Relaxed point defects in NiPt2Pd2 (I4/mmm)

Each is one defect in a periodic cell, named by the atoms that it adds and removes. Nearby atoms may have rearranged, and its site needn't be the most stable one. Unless it was free, the lattice is the bulk crystal's, which may come from another functional.

One interstitial H atom (HNi9Pd18Pt18, net moment 19.8 μB), relaxed in r2SCAN with the lattice free:
46
Lattice="-8.2207 0 0 4.1103 4.1103 9.5695 16.4413 16.4413 19.1389" pbc="T T T"
Pt -6.839 1.374 1.717
Pt -4.106 1.371 1.728
Pt -1.373 1.374 1.717
Pd -5.476 2.739 3.763
Pd -2.735 2.739 3.763
Pd 0.004 2.739 3.757
Pd -4.106 4.11 5.793
Pd -1.368 4.103 5.794
Pd 1.377 4.103 5.794
Pt -2.741 5.472 7.839
Pt 0.004 5.47 7.831
Pt 2.75 5.472 7.839
Ni -1.357 6.85 9.551
Ni 1.366 6.85 9.551
Ni 4.115 6.85 9.563
Pt 0.004 8.218 11.298
Pt 2.738 8.215 11.287
Pt 5.492 8.215 11.287
Pd 4.115 9.541 13.291
Pd 1.368 9.587 13.332
Pd 6.862 9.587 13.332
H 4.115 10.96 14.347
Pd 5.534 10.96 15.404
Pd 8.225 10.96 15.369
Pd 10.916 10.96 15.404
Pt 6.86 12.337 17.408
Pt 9.59 12.337 17.408
Pt 12.335 12.339 17.4
Ni 8.225 13.709 19.143
Ni 10.968 13.703 19.132
Ni 13.703 13.703 19.132
Ni 8.225 16.432 19.143
Pt 9.605 15.07 20.864
Pt 12.335 15.07 20.871
Pt 15.066 15.07 20.864
Pd 10.972 16.443 22.901
Pd 13.699 16.443 22.901
Pd 16.446 16.489 22.861
Pd 9.598 17.817 24.933
Pd 12.335 17.81 24.932
Pd 15.073 17.817 24.933
Pt 10.967 19.181 26.966
Pt 13.703 19.181 26.966
Pt 16.446 19.181 26.963
Ni 15.079 20.548 28.702
Ni 17.813 20.548 28.702
